Relaxed surfaces of Sc5B12Hf3NHg3 (P3m1)

Miller indices refer to the conventional cell with roughly a = 3.2 Å, c = 33.6 Å. A slab's termination, or an adsorbate's site, needn't be the most stable one. Unless it was free, the lattice is the bulk crystal's, which may come from another functional.

A (10-13) slab (48 B, 12 Hf, 12 Hg, 4 N and 20 Sc atoms), relaxed in r2SCAN with the first 37 atoms held:
96
Lattice="3.1581 0 0 1.5791 34.5127 0 0 0 25.5171" pbc="T T F"
Hg 3.158 27.146 10.753
Hf 1.579 1.271 10.99
B 3.158 12.95 11.032
B 1.579 16.556 10.976
Hg 1.579 24.405 11.02
B 3.158 6.507 11.333
Sc 3.158 21.824 11.327
Sc 1.579 10.984 11.49
B 1.579 33.867 11.459
Hf 1.579 4.623 11.81
B 1.579 20.002 11.82
B 3.158 16.34 11.862
N 3.158 9.527 12.072
B 3.158 2.737 12.287
Hf 1.579 14.442 12.336
B 3.158 33.639 12.342
Sc 1.579 8.091 12.659
B 3.158 19.78 12.704
B 3.158 12.557 12.813
Sc 1.579 31.816 12.834
B 3.158 6.11 13.112
Hg 3.158 29.233 13.141
B 1.579 2.513 13.171
Sc 1.579 17.83 13.165
Hg 1.579 26.496 13.409
Hf 3.158 0.621 13.646
B 3.158 15.906 13.633
B 1.579 12.3 13.689
Hg 3.158 23.755 13.677
B 1.579 5.857 13.989
Sc 1.579 21.174 13.984
Sc 3.158 10.334 14.146
B 3.158 33.217 14.116
Hf 3.158 3.972 14.466
B 1.579 15.69 14.519
B 3.158 19.352 14.476
N 1.579 8.877 14.728
Hg 3.158 30.595 7.468
Sc 1.579 33.164 7.549
Hg 1.579 27.828 7.739
B 3.158 13.667 7.853
Sc 1.579 19.054 7.905
Hg 3.158 25.004 7.95
B 1.579 3.649 7.997
B 3.158 7.277 8.165
Hf 3.158 1.948 8.343
B 1.579 13.597 8.331
B 3.158 17.389 8.512
B 1.579 7.131 8.596
Sc 1.579 22.423 8.621
B 1.579 0.005 8.813
Sc 3.158 11.565 8.919
Hf 3.158 5.117 9.075
B 1.579 17.063 9.223
B 3.158 20.686 9.209
N 1.579 10.241 9.457
B 1.579 3.329 9.702
Hf 3.158 15.171 9.671
B 1.579 34.298 9.683
Sc 3.158 8.812 9.984
B 1.579 20.429 10.041
Sc 3.158 32.45 10.135
B 1.579 13.228 10.166
Hg 1.579 29.876 10.325
B 1.579 6.742 10.447
B 3.158 3.124 10.55
Sc 3.158 18.518 10.577
B 1.579 2.118 14.913
Hf 3.158 13.761 14.926
B 1.579 32.988 15.014
Sc 3.158 7.414 15.282
B 1.579 19.149 15.355
B 1.579 11.901 15.466
Sc 3.158 31.038 15.476
B 3.158 1.908 15.76
B 1.579 5.47 15.764
Sc 3.158 17.132 15.865
Hg 1.579 28.5 16.141
B 3.158 11.652 16.3
B 1.579 15.158 16.263
Hf 1.579 0.096 16.39
Hg 3.158 25.838 16.407
Hg 1.579 23.244 16.545
B 3.158 5.214 16.615
Sc 3.158 20.716 16.601
Sc 1.579 9.643 16.802
B 1.579 32.574 16.844
B 3.158 14.821 17.037
Hf 1.579 3.298 17.123
B 1.579 18.77 17.189
B 3.158 32.421 17.288
N 3.158 8.209 17.402
B 3.158 1.596 17.465
Hf 1.579 13.169 17.527
B 3.158 18.688 17.646
Sc 1.579 6.799 17.798

A (01-15) slab (60 B, 15 Hf, 15 Hg, 5 N and 25 Sc atoms), relaxed in r2SCAN with the first 45 atoms held:
120
Lattice="3.1581 0 0 -1.5791 36.2051 0 0 0 27.5677" pbc="T T F"
B 0 0.062 11.516
Sc 1.579 12.261 11.463
B 1.579 21.822 11.501
Hg 0 29.045 11.508
Sc 0 9.572 11.575
B 0 14.311 11.611
Hf 1.579 2.038 11.694
B 0 3.986 11.884
Hg 0 32.137 12.216
B 0 22.161 12.347
B 1.579 14.618 12.47
Sc 1.579 24.041 12.565
B 1.579 4.324 12.731
Hf 0 16.59 12.65
N 0 11.424 12.789
B 1.579 18.537 12.841
Hf 0 6.266 12.924
Sc 0 35.081 12.985
B 1.579 8.234 13.105
B 0 0.762 13.2
Hg 1.579 26.984 13.334
B 0 18.882 13.685
Sc 1.579 20.853 13.865
B 1.579 1.095 14.048
B 0 8.544 13.963
Sc 0 13.294 13.995
B 0 22.855 14.033
Hg 1.579 30.078 14.041
Sc 1.579 10.606 14.107
B 1.579 15.344 14.143
Hf 0 3.071 14.227
B 1.579 5.019 14.417
Hg 1.579 33.17 14.749
B 1.579 23.194 14.88
B 0 15.651 15.003
Sc 0 25.074 15.097
Hf 1.579 17.623 15.183
B 0 5.357 15.264
N 1.579 12.457 15.321
B 0 19.57 15.373
Hf 1.579 7.299 15.456
Sc 1.579 36.114 15.517
B 0 9.267 15.638
B 1.579 1.795 15.732
Hg 0 28.017 15.866
Sc 1.579 21.893 7.578
Sc 0 33.306 7.62
Hf 0 14.615 7.7
B 1.579 2.362 7.8
Hf 0 4.136 7.86
B 1.579 16.353 7.937
N 0 9.491 8.01
Hg 1.579 24.913 8.147
B 1.579 5.931 8.199
B 1.579 34.796 8.314
B 0 16.789 8.646
Hg 1.579 27.99 8.58
Sc 1.579 8.54 8.773
Sc 1.579 18.771 8.8
B 0 6.363 8.895
Sc 0 11.188 8.923
Hg 1.579 30.989 8.893
B 0 20.79 9.008
B 0 35.223 9.003
Hf 0 1.013 9.059
B 1.579 13.38 9.104
B 1.579 2.953 9.42
B 1.579 21.107 9.829
B 0 13.647 9.932
Sc 0 23.021 9.971
B 0 3.293 10.226
Hf 1.579 15.583 10.189
N 1.579 10.453 10.298
B 0 17.543 10.31
Hf 1.579 5.222 10.448
Sc 1.579 33.996 10.499
B 0 7.165 10.572
B 0 35.931 10.656
Hg 0 25.958 10.781
B 1.579 17.874 11.157
Sc 0 19.816 11.342
B 1.579 7.507 11.405
B 1.579 19.904 16.182
Sc 0 21.913 16.332
B 1.579 9.535 16.492
Sc 1.579 14.324 16.548
B 0 2.135 16.59
Sc 0 11.628 16.58
B 1.579 23.9 16.59
Hf 1.579 4.111 16.701
B 0 16.37 16.673
B 0 6.041 16.92
Hg 0 31.135 16.87
Hg 0 34.194 17.249
B 0 24.22 17.424
B 1.579 16.635 17.535
B 1.579 6.368 17.732
Hf 0 18.688 17.692
Sc 1.579 26.199 17.674
N 0 13.469 17.903
B 1.579 20.614 17.861
Hf 0 8.304 18.088
Sc 1.579 1.033 18.158
B 1.579 10.285 18.168
B 0 2.93 18.277
B 0 20.999 18.503
B 0 10.68 18.796
Hg 1.579 29.001 18.885
B 1.579 3.361 18.964
Sc 0 15.329 19.002
Sc 1.579 22.738 18.972
Sc 1.579 12.472 19.18
B 0 24.849 19.2
Hf 0 5.189 19.295
B 1.579 6.943 19.347
B 1.579 17.373 19.296
B 1.579 25.007 19.637
B 0 17.572 19.735
Hg 1.579 32.14 19.683
Hg 1.579 35.208 19.848

A (01-12) slab (48 B, 12 Hf, 12 Hg, 4 N and 20 Sc atoms), relaxed in r2SCAN with the first 36 atoms held:
96
Lattice="3.1581 0 0 0 33.9665 0 0 0 25.8607" pbc="T T F"
Hf 0 3.273 11.12
B 0 14.814 11.084
B 1.579 8.557 11.182
B 1.579 18.365 11.429
Sc 0 23.643 11.491
N 0 11.736 11.587
Hg 1.579 28.757 11.58
B 1.579 5.13 11.741
Sc 0 33.869 11.67
B 1.579 14.92 11.991
Sc 0 20.245 12.046
B 0 8.667 12.087
B 1.579 1.693 12.302
B 0 5.269 12.642
Hf 0 16.803 12.607
Sc 1.579 10.644 12.689
B 1.579 22.159 12.657
Hg 0 26.339 12.899
Hg 1.579 31.612 12.962
B 0 1.828 13.203
Sc 0 13.289 13.181
B 1.579 18.657 13.228
Hf 1.579 7.119 13.264
B 0 22.3 13.558
Hf 1.579 3.714 13.819
B 1.579 15.254 13.784
B 0 8.997 13.881
B 0 18.805 14.128
Sc 1.579 24.084 14.19
N 1.579 12.176 14.286
Hg 0 29.197 14.28
Sc 1.579 0.343 14.369
B 0 5.57 14.44
B 0 15.361 14.69
Sc 1.579 20.686 14.745
B 1.579 9.108 14.787
Hg 0 25.631 7.396
B 0 1.151 7.908
Sc 0 12.524 7.88
Hf 1.579 6.307 7.978
B 1.579 17.783 8.169
B 0 21.562 8.347
Hf 1.579 2.843 8.406
B 1.579 14.262 8.545
Sc 1.579 23.188 8.528
B 0 7.912 8.6
Hg 0 28.49 8.568
B 0 17.899 8.655
Sc 1.579 33.577 8.652
N 1.579 11.389 8.873
B 0 4.694 9.059
B 0 14.45 9.29
Sc 1.579 19.899 9.256
B 1.579 8.174 9.404
B 0 1.281 9.632
B 1.579 4.845 9.932
Sc 0 10.203 9.859
Hf 1.579 16.284 9.933
Hg 0 31.226 9.881
B 0 21.742 10.013
Hg 1.579 25.874 10.19
B 1.579 1.416 10.499
Sc 1.579 12.83 10.549
B 0 18.248 10.524
Hf 0 6.658 10.621
B 1.579 21.872 10.876
B 0 2.116 14.99
Hf 1.579 17.26 15.244
Sc 0 11.096 15.324
B 1.579 5.699 15.366
B 0 22.581 15.354
Hg 0 32.089 15.683
B 1.579 2.236 15.851
Hf 0 7.637 15.945
B 0 19.076 15.931
Sc 1.579 13.729 16.006
Hg 1.579 26.735 16.016
B 1.579 22.665 16.232
B 0 15.753 16.465
Hf 0 4.081 16.565
B 1.579 9.467 16.583
B 1.579 19.218 16.788
N 0 12.527 17
B 1.579 6.015 17.227
Sc 0 24.39 17.221
Sc 0 0.878 17.324
B 0 9.655 17.329
B 1.579 16.023 17.266
Hg 1.579 29.5 17.282
B 1.579 2.527 17.535
Sc 0 21.091 17.535
B 0 6.14 17.717
Hf 0 17.62 17.89
B 1.579 22.873 17.912
Sc 1.579 11.402 17.987
Hg 1.579 32.398 18.458
